Relaxed crystal structures

Sr4BiO7 (P21), relaxed in r2SCAN+rVV10:
{"group": "P2_1", "cell": {"a": 7.051, "b": 6.009, "c": 9.187, "beta": 100.06}, "sites": [["Sr", "2a", -0.0001, 0, 0.3804], ["Sr", "2a", 0.1149, 0.5431, 0.0798], ["Sr", "2a", 0.4027, 0.4973, 0.44], ["Sr", "2a", 0.4902, 0.4965, 0.8719], ["Bi", "2a", 0.2437, 0.0045, 0.7522], ["O", "2a", 0.0486, 0.4403, 0.3356], ["O", "2a", 0.167, 0.3017, 0.8639], ["O", "2a", 0.2164, 0.8373, 0.9445], ["O", "2a", 0.264, 0.192, 0.5659], ["O", "2a", 0.3183, 0.8853, 0.3193], ["O", "2a", 0.3228, 0.7143, 0.6477], ["O", "2a", 0.4607, 0.5512, 0.1601]]}

Sr2BiTaO6 (P21/c), relaxed in r2SCAN+rVV10:
{"group": "P2_1/n", "cell": {"a": 5.832, "b": 6.001, "c": 8.327, "beta": 90.12}, "sites": [["Sr", "4e", 0.9883, 0.0474, 0.2485], ["Bi", "2c", 0, 0.5, 0], ["Ta", "2b", 0.5, 0, 0], ["O", "4e", 0.0969, 0.4627, 0.2719], ["O", "4e", 0.6786, 0.2745, 0.0561], ["O", "4e", 0.2231, 0.1836, 0.9536]]}

NaBaBi(BO3)2 (R-3), relaxed in r2SCAN+rVV10:
{"group": "R-3", "cell": {"a": 5.343, "c": 35.948}, "sites": [["Na", "6c", 0, 0, 0.151], ["Ba", "6c", 0, 0, 0.3578], ["Bi", "6c", 0, 0, 0.7569], ["B", "6c", 0, 0, 0.0414], ["B", "6c", 0, 0, 0.4589], ["O", "18f", 0.2981, 0.1527, 0.0404], ["O", "18f", 0.0366, 0.276, 0.4587]]}

KBaBi(BO3)2 (R-3m), relaxed in r2SCAN+rVV10:
{"group": "R-3m", "cell": {"a": 5.461, "c": 36.628}, "sites": [["K", "6c", 0, 0, 0.1468], ["Ba", "6c", 0, 0, 0.3573], ["Bi", "6c", 0, 0, 0.2464], ["B", "6c", 0, 0, 0.0393], ["B", "6c", 0, 0, 0.4563], ["O", "18h", 0.1458, 0.8542, 0.4568], ["O", "18h", 0.1463, 0.8537, 0.9613]]}

KBaBi(BO3)2 (C2/m), relaxed in r2SCAN+rVV10:
{"group": "C2/m", "cell": {"a": 9.371, "b": 5.48, "c": 12.639, "beta": 105.56}, "sites": [["K", "4i", 0.1185, 0, 0.4287], ["Ba", "4i", 0.3603, 0, 0.0755], ["Bi", "4i", 0.2589, 0, 0.742], ["B", "4i", 0.0415, 0, 0.1209], ["B", "4i", 0.4144, 0, 0.3595], ["O", "4i", 0.1042, 0, 0.8756], ["O", "4i", 0.4776, 0, 0.6969], ["O", "8j", 0.1153, 0.2174, 0.1157], ["O", "8j", 0.1429, 0.2822, 0.6146]]}

NaBaBi(BO3)2 (P-1), relaxed in r2SCAN+rVV10:
{"group": "P-1", "cell": {"a": 5.366, "b": 5.389, "c": 12.199, "alpha": 78.25, "beta": 88.4, "gamma": 60.34}, "sites": [["Na", "2i", 0.0047, 0.3126, 0.4202], ["Ba", "2i", 0.347, 0.7893, 0.0771], ["Bi", "2i", 0.3191, 0.9565, 0.7325], ["B", "2i", 0.0191, 0.4305, 0.1249], ["B", "2i", 0.3448, 0.6914, 0.3629], ["O", "2i", 0.1013, 0.6896, 0.3987], ["O", "2i", 0.123, 0.7191, 0.8838], ["O", "2i", 0.126, 0.2764, 0.8738], ["O", "2i", 0.3194, 0.2856, 0.1226], ["O", "2i", 0.3694, 0.9366, 0.3617], ["O", "2i", 0.437, 0.5335, 0.6798]]}

KSrBi(BO3)2 (P21/m), relaxed in r2SCAN+rVV10:
{"group": "P2_1/m", "cell": {"a": 9.25, "b": 5.355, "c": 6.733, "beta": 115.82}, "sites": [["K", "2e", 0.5278, 0.25, 0.3777], ["Sr", "2e", 0.9529, 0.25, 0.6365], ["Bi", "2e", 0.7392, 0.25, 1.021], ["B", "2e", 0.1424, 0.25, 0.2123], ["B", "2e", 0.3076, 0.25, 0.706], ["O", "2e", 0.0052, 0.25, 0.2472], ["O", "2e", 0.4622, 0.25, 0.7342], ["O", "4f", 0.2104, 0.0247, 0.2035], ["O", "4f", 0.2232, 0.0298, 0.689]]}

K2Bi(BO3)(CO3) (R-3m), relaxed in r2SCAN+rVV10:
{"group": "R-3m", "cell": {"a": 5.388, "c": 37.326}, "sites": [["K", "6c", 0, 0, 0.1475], ["K", "6c", 0, 0, 0.3518], ["Bi", "6c", 0, 0, 0.2458], ["B", "6c", 0, 0, 0.456], ["C", "6c", 0, 0, 0.0407], ["O", "18h", 0.1381, 0.8619, 0.9596], ["O", "18h", 0.1478, 0.8522, 0.4572]]}

RbKBi(BO3)(CO3) (R-3m), relaxed in r2SCAN+rVV10:
{"group": "R-3m", "cell": {"a": 5.445, "c": 37.728}, "sites": [["K", "6c", 0, 0, 0.1471], ["Rb", "6c", 0, 0, 0.3527], ["Bi", "6c", 0, 0, 0.244], ["B", "6c", 0, 0, 0.4568], ["C", "6c", 0, 0, 0.044], ["O", "18h", 0.1367, 0.8633, 0.9564], ["O", "18h", 0.1467, 0.8533, 0.4579]]}

K4Bi2Si2O7(CO3)2 (R-3m), relaxed in r2SCAN+rVV10:
{"group": "R-3m", "cell": {"a": 5.58, "c": 39.339}, "sites": [["K", "6c", 0, 0, 0.1443], ["K", "6c", 0, 0, 0.3518], ["Bi", "6c", 0, 0, 0.2536], ["Si", "6c", 0, 0, 0.4585], ["C", "6c", 0, 0, 0.0379], ["O", "18h", 0.1336, 0.8664, 0.9624], ["O", "18h", 0.1614, 0.8386, 0.4486], ["O", "3b", 0, 0, 0.5]]}

Rb4Bi2Si2O7(CO3)2 (R-3), relaxed in r2SCAN+rVV10:
{"group": "R-3", "cell": {"a": 5.654, "c": 39.348}, "sites": [["Rb", "6c", 0, 0, 0.1481], ["Rb", "6c", 0, 0, 0.3532], ["Bi", "6c", 0, 0, 0.2527], ["Si", "6c", 0, 0, 0.4583], ["C", "6c", 0, 0, 0.0404], ["O", "18f", 0.2636, 0.1358, 0.04], ["O", "18f", 0.1216, 0.317, 0.4482], ["O", "3b", 0, 0, 0.5]]}

Rb4Bi2Si2O7(CO3)2 (C2), relaxed in r2SCAN+rVV10:
{"group": "C2", "cell": {"a": 9.844, "b": 5.624, "c": 13.138, "beta": 104.64}, "sites": [["Rb", "4c", 0.1441, 0, 0.4355], ["Rb", "4c", 0.1564, 0.5633, 0.9323], ["Bi", "4c", 0.2409, 0.5384, 0.2529], ["Si", "4c", 0.0273, 0.056, 0.1216], ["C", "4c", 0.0438, 0.5006, 0.6254], ["O", "2a", 0, 0.9492, 0], ["O", "4c", 0.0887, 0.4969, 0.3777], ["O", "4c", 0.1069, 0.3004, 0.619], ["O", "4c", 0.107, 0.3095, 0.1248], ["O", "4c", 0.1106, 0.6979, 0.6313], ["O", "4c", 0.1199, 0.8558, 0.1961], ["O", "4c", 0.129, 0.0874, 0.8605]]}

Rb2K2Bi2Si2O7(CO3)2 (C2), relaxed in r2SCAN:
{"group": "C2", "cell": {"a": 9.709, "b": 5.571, "c": 13.342, "beta": 104.14}, "sites": [["Rb", "4c", 0.1449, 0, 0.4372], ["K", "4c", 0.1551, 0.5633, 0.94], ["Bi", "4c", 0.2379, 0.5415, 0.2467], ["Si", "4c", 0.0225, 0.0557, 0.1173], ["C", "4c", 0.0442, 0.5018, 0.6287], ["O", "2a", 0, 0.9347, 0], ["O", "4c", 0.0904, 0.4974, 0.3757], ["O", "4c", 0.1092, 0.2985, 0.6257], ["O", "4c", 0.1107, 0.3032, 0.1185], ["O", "4c", 0.1114, 0.7002, 0.6324], ["O", "4c", 0.1031, 0.8508, 0.1956], ["O", "4c", 0.1373, 0.1089, 0.8701]]}

Rb2Na2Bi2Si2O7(CO3)2 (C2), relaxed in r2SCAN+rVV10:
{"group": "C2", "cell": {"a": 9.208, "b": 5.357, "c": 13.416, "beta": 102.75}, "sites": [["Rb", "4c", 0.1479, 0, 0.4429], ["Na", "4c", 0.1651, 0.554, 0.9657], ["Bi", "4c", 0.2436, 0.5424, 0.2391], ["Si", "4c", 0.0257, 0.0515, 0.1116], ["C", "4c", 0.0416, 0.5046, 0.6307], ["O", "2a", 0, 0.8958, 0], ["O", "4c", 0.0996, 0.4964, 0.3736], ["O", "4c", 0.1125, 0.2934, 0.6315], ["O", "4c", 0.1456, 0.2695, 0.1053], ["O", "4c", 0.1103, 0.7099, 0.6288], ["O", "4c", 0.077, 0.8374, 0.1971], ["O", "4c", 0.1336, 0.1741, 0.8792]]}

K2Na2Bi2Si2O7(CO3)2 (C2), relaxed in r2SCAN+rVV10:
{"group": "C2", "cell": {"a": 9.094, "b": 5.296, "c": 13.159, "beta": 102.79}, "sites": [["K", "4c", 0.1476, 0, 0.4417], ["Na", "4c", 0.165, 0.5573, 0.9668], ["Bi", "4c", 0.2468, 0.5414, 0.2454], ["Si", "4c", 0.0265, 0.053, 0.114], ["C", "4c", 0.0376, 0.505, 0.6199], ["O", "2a", 0, 0.8952, 0], ["O", "4c", 0.1052, 0.4962, 0.3842], ["O", "4c", 0.1097, 0.2917, 0.6209], ["O", "4c", 0.1491, 0.2704, 0.1071], ["O", "4c", 0.1068, 0.7128, 0.6177], ["O", "4c", 0.0764, 0.8386, 0.2023], ["O", "4c", 0.1332, 0.1807, 0.8764]]}

K2Na2Bi2Si2O7(CO3)2 (C2), relaxed in r2SCANh:
{"group": "C2", "cell": {"a": 9.145, "b": 5.311, "c": 13.242, "beta": 102.67}, "sites": [["K", "4c", 0.148, 0, 0.4416], ["Na", "4c", 0.1648, 0.5533, 0.9662], ["Bi", "4c", 0.247, 0.5428, 0.2443], ["Si", "4c", 0.0278, 0.0524, 0.1134], ["C", "4c", 0.0376, 0.505, 0.6216], ["O", "2a", 0, 0.898, 0], ["O", "4c", 0.1038, 0.497, 0.3823], ["O", "4c", 0.1092, 0.2926, 0.624], ["O", "4c", 0.1477, 0.2717, 0.1071], ["O", "4c", 0.1062, 0.711, 0.6185], ["O", "4c", 0.0813, 0.8375, 0.1996], ["O", "4c", 0.1311, 0.1746, 0.8754]]}

Rb2Na2Bi2Ge2O7(CO3)2 (C2), relaxed in r2SCAN:
{"group": "C2", "cell": {"a": 9.362, "b": 5.46, "c": 13.611, "beta": 102.64}, "sites": [["Rb", "4c", 0.148, 0, 0.4414], ["Na", "4c", 0.1668, 0.5688, 0.9684], ["Bi", "4c", 0.2469, 0.5571, 0.2429], ["Ge", "4c", 0.0297, 0.0677, 0.1159], ["C", "4c", 0.0399, 0.5049, 0.6301], ["O", "2a", 0, 0.8905, 0], ["O", "4c", 0.0988, 0.4954, 0.3736], ["O", "4c", 0.1097, 0.296, 0.6303], ["O", "4c", 0.1551, 0.2963, 0.1038], ["O", "4c", 0.1078, 0.7053, 0.6282], ["O", "4c", 0.0833, 0.8444, 0.208], ["O", "4c", 0.1381, 0.2019, 0.874]]}

RbKNa2Bi2Si2O7(CO3)2 (P2), relaxed in r2SCAN+rVV10:
{"group": "P2", "cell": {"a": 9.169, "b": 5.327, "c": 13.271, "beta": 102.7}, "sites": [["Rb", "2e", 0.1476, -0.001, 0.4425], ["K", "2e", 0.6461, 0.4992, 0.44], ["Na", "2e", 0.1649, 0.5561, 0.9659], ["Na", "2e", 0.6655, 0.0555, 0.9666], ["Bi", "2e", 0.2462, 0.5421, 0.2423], ["Bi", "2e", 0.7432, 0.0417, 0.2422], ["Si", "2e", 0.0267, 0.0535, 0.113], ["Si", "2e", 0.5254, 0.5525, 0.1126], ["C", "2e", 0.0444, 0.5038, 0.6274], ["C", "2e", 0.5363, 0.004, 0.6234], ["O", "1a", 0, 0.8971, 0], ["O", "1c", 0.5, 0.394, 0], ["O", "2e", 0.0973, 0.4965, 0.3767], ["O", "2e", 0.6054, 0.9967, 0.3808], ["O", "2e", 0.1153, 0.2917, 0.6267], ["O", "2e", 0.6065, 0.7901, 0.6251], ["O", "2e", 0.1468, 0.273, 0.1062], ["O", "2e", 0.6455, 0.7709, 0.1051], ["O", "2e", 0.1149, 0.7092, 0.6267], ["O", "2e", 0.605, 0.2107, 0.6211], ["O", "2e", 0.08, 0.8398, 0.1997], ["O", "2e", 0.5762, 0.3407, 0.2004], ["O", "2e", 0.1327, 0.1765, 0.8771], ["O", "2e", 0.6342, 0.6766, 0.8781]]}

RbKNa2Bi2Si2O7(CO3)2 (P1), relaxed in r2SCAN+rVV10:
{"group": "P1", "cell": {"a": 5.421, "b": 5.538, "c": 12.063, "alpha": 97.56, "beta": 104.4, "gamma": 60.61}, "sites": [["K", "1a", 0.6141, 0.7676, 0.9272], ["Rb", "1a", 0.328, 0.4007, 0.0785], ["Na", "1a", 0.1524, 0.1084, 0.423], ["Na", "1a", 0.6943, 1.1906, 0.5896], ["Bi", "1a", 0.7466, 0.7535, 0.2785], ["Bi", "1a", 0.1468, 0.4656, 0.7312], ["Si", "1a", 1.025, 0.0674, 0.1349], ["Si", "1a", 0.9134, 0.1013, 0.874], ["C", "1a", 0.4297, 0.461, 0.391], ["C", "1a", 0.438, 0.8302, 0.6251], ["O", "1a", -0.1392, 1.2079, 0.0056], ["O", "1a", 0.9673, 0.324, 0.2247], ["O", "1a", 0.6009, 0.1794, 0.7915], ["O", "1a", 0.3681, 0.887, 0.135], ["O", "1a", 0.1089, 0.7652, 0.8759], ["O", "1a", 0.8725, 0.8864, 0.1461], ["O", "1a", 0.0833, 0.2563, 0.8517], ["O", "1a", 0.3724, 0.6671, 0.3312], ["O", "1a", 0.2433, 0.4854, 0.446], ["O", "1a", 0.669, 0.2324, 0.3944], ["O", "1a", 0.5262, 0.6272, 0.692], ["O", "1a", 0.6049, 0.8279, 0.5663], ["O", "1a", 0.177, 1.0389, 0.6174]]}

RbKNa2Bi2Si2O7(CO3)2 (P-1), relaxed in r2SCAN+rVV10:
{"group": "P-1", "cell": {"a": 5.143, "b": 5.395, "c": 26.295, "alpha": 89.92, "beta": 89.96, "gamma": 60.52}, "sites": [["Rb", "2i", 0.165, 0.1705, 0.4714], ["K", "2i", 0.1635, 0.1709, 0.0288], ["Na", "2i", 0.7506, 0.8834, 0.2463], ["Na", "2i", 0.4045, 0.5096, 0.2459], ["Bi", "2i", 0.7878, 0.8742, 0.3681], ["Bi", "2i", 0.7835, 0.8776, 0.1239], ["Si", "2i", 0.0866, 0.2051, 0.3031], ["Si", "2i", 0.0815, 0.209, 0.1885], ["C", "2i", 0.4917, 0.5142, 0.4332], ["C", "2i", 0.4908, 0.5141, 0.0589], ["O", "2i", 0.241, 0.0752, 0.2456], ["O", "2i", 0.6485, 0.6414, 0.4337], ["O", "2i", 0.6495, 0.6398, 0.0587], ["O", "2i", 0.6312, 0.2375, 0.4309], ["O", "2i", 0.6292, 0.2369, 0.0602], ["O", "2i", 0.2093, 0.6518, 0.438], ["O", "2i", 0.2081, 0.6536, 0.0551], ["O", "2i", 0.0089, 0.5349, 0.304], ["O", "2i", 0.0019, 0.5394, 0.1883], ["O", "2i", 0.332, -0.0013, 0.3443], ["O", "2i", 0.3224, 0.0088, 0.1463], ["O", "2i", 0.786, 0.1762, 0.3066], ["O", "2i", 0.7814, 0.1791, 0.1856]]}

RbKNa2Bi2Si2O7(CO3)2 (P1), relaxed in r2SCAN+rVV10:
{"group": "P1", "cell": {"a": 5.318, "b": 5.488, "c": 12.816, "alpha": 103.64, "beta": 101.7, "gamma": 60.42}, "sites": [["Na", "1a", 0.608, 0.722, 0.95], ["Rb", "1a", 0.2704, 0.4508, 0.0579], ["Na", "1a", 0.1324, 0.2298, 0.4318], ["K", "1a", 0.9194, 0.8386, 0.5776], ["Bi", "1a", 0.7015, 0.8525, 0.264], ["Bi", "1a", 0.2692, 0.2753, 0.7528], ["Si", "1a", 0.9698, 0.1339, 0.1315], ["Si", "1a", 0.9607, 0.0203, 0.8889], ["C", "1a", 0.4548, 0.562, 0.3868], ["C", "1a", 0.6081, 0.5053, 0.6234], ["O", "1a", 0.1218, 1.0014, 0.0154], ["O", "1a", 0.7812, 0.4726, 0.1321], ["O", "1a", 0.6301, 0.0813, 0.8877], ["O", "1a", 0.2351, 1.0389, 0.226], ["O", "1a", 0.1751, 0.7142, 0.8254], ["O", "1a", 0.7671, -0.0147, 0.1258], ["O", "1a", 0.961, 0.286, 0.8524], ["O", "1a", 0.5166, 0.7701, 0.4146], ["O", "1a", 0.2001, 0.6005, 0.3926], ["O", "1a", 0.6605, 0.3129, 0.353], ["O", "1a", 0.4657, 0.3637, 0.6086], ["O", "1a", 0.8824, 0.3678, 0.6049], ["O", "1a", 0.4886, 0.7727, 0.6529]]}
